Relaxed structures: R-3c CaCO3(10-14) on Pnna SnWO4(010)

2 cells of CaCO3(10-14) on 3 of SnWO4(010), with [1-210] along [001]; the film is strained by +3.8% and −0.5% in the plane and −0.1% along its normal. The learned potential PET-MAD placed the film on the substrate, for up to three pairs of terminations. DFT then relaxed up to 6 Å on each side of the interface, with the rest of the substrate held and the rest of the film rigid, and the same atoms of each slab alone.

The strained slab of R-3c CaCO3(10-14) alone (24 C, 24 Ca and 72 O atoms), relaxed in r2SCAN+rVV10:
120
Lattice="4.9797 0 0 0 16.6915 0 0 0 30.24" pbc="T T F"
O 4.55 1.537 6.971
O 0.812 5.706 6.976
O 4.551 9.886 6.975
O 0.814 14.051 6.975
C 0.205 2.419 7.621
O 1.505 2.472 7.59
C 0.18 6.59 7.622
O 3.859 6.644 7.587
C 0.209 10.765 7.623
O 1.509 10.817 7.59
C 0.179 14.935 7.62
O 3.859 14.992 7.589
Ca 2.689 0.389 7.702
Ca 2.677 4.56 7.704
Ca 2.692 8.734 7.704
Ca 2.678 12.906 7.705
O 4.552 3.293 8.355
O 0.816 7.467 8.351
O 4.551 11.637 8.356
O 0.813 15.813 8.35
O 3.306 0.644 9.895
O 2.06 4.82 9.896
O 3.308 8.991 9.897
O 2.06 13.168 9.897
O 1.377 1.492 10.615
C 2.663 1.488 10.63
Ca 0.179 3.568 10.59
C 2.706 5.659 10.633
O 3.992 5.666 10.618
Ca 0.212 7.74 10.588
O 1.376 9.838 10.616
C 2.662 9.833 10.63
Ca 0.179 11.914 10.59
C 2.707 14.006 10.633
O 3.993 14.012 10.617
Ca 0.211 16.087 10.587
O 3.308 2.316 11.373
O 2.062 6.489 11.375
O 3.31 10.659 11.373
O 2.06 14.834 11.375
O 0.864 3.894 12.807
O 4.51 8.069 12.804
O 0.864 12.24 12.807
O 4.51 16.414 12.804
C 0.186 0.481 13.614
O 1.478 0.482 13.613
Ca 2.687 2.565 13.614
C 0.206 4.654 13.614
O 3.893 4.652 13.612
Ca 2.686 6.743 13.616
C 0.186 8.827 13.614
O 1.478 8.828 13.613
Ca 2.687 10.911 13.614
C 0.206 13 13.614
O 3.893 12.998 13.612
Ca 2.686 15.088 13.616
O 4.51 1.242 14.425
O 0.859 5.42 14.422
O 4.51 9.587 14.425
O 0.859 13.766 14.422
O 2.02 2.955 15.817
O 3.354 7.126 15.82
O 2.02 11.301 15.817
O 3.354 15.472 15.82
Ca 0.196 1.629 16.629
C 2.676 3.714 16.627
O 3.968 3.714 16.626
Ca 0.197 5.797 16.627
O 1.403 7.885 16.625
C 2.695 7.887 16.627
Ca 0.196 9.975 16.629
C 2.676 12.06 16.627
O 3.968 12.06 16.626
Ca 0.197 14.143 16.627
O 1.403 16.231 16.625
C 2.695 16.233 16.627
O 3.349 0.307 17.435
O 2.02 4.474 17.438
O 3.349 8.652 17.435
O 2.02 12.82 17.438
O 0.822 1.88 18.873
O 4.552 6.05 18.872
O 0.822 10.225 18.873
O 4.552 14.396 18.872
C 0.175 2.703 19.617
O 3.87 2.696 19.631
C 0.217 6.875 19.615
O 1.502 6.87 19.631
C 0.175 11.049 19.617
O 3.87 11.041 19.631
C 0.217 15.221 19.615
O 1.502 15.216 19.631
Ca 2.671 0.62 19.658
Ca 2.7 4.794 19.658
Ca 2.671 8.966 19.658
Ca 2.7 13.14 19.658
O 0.818 3.542 20.354
O 4.553 7.715 20.351
O 0.818 11.888 20.354
O 4.553 16.061 20.351
O 2.076 0.889 21.905
O 3.31 5.071 21.898
O 2.076 9.235 21.905
O 3.31 13.417 21.898
Ca 0.208 3.804 22.548
Ca 0.189 7.973 22.545
Ca 0.208 12.149 22.548
Ca 0.189 16.319 22.545
C 2.708 1.77 22.63
C 2.676 5.944 22.631
C 2.708 10.116 22.63
C 2.676 14.29 22.631
O 4.007 1.719 22.666
O 1.376 5.893 22.662
O 4.007 10.065 22.666
O 1.376 14.239 22.662
O 2.072 2.656 23.269
O 3.312 6.821 23.282
O 2.072 11.002 23.269
O 3.312 15.166 23.282
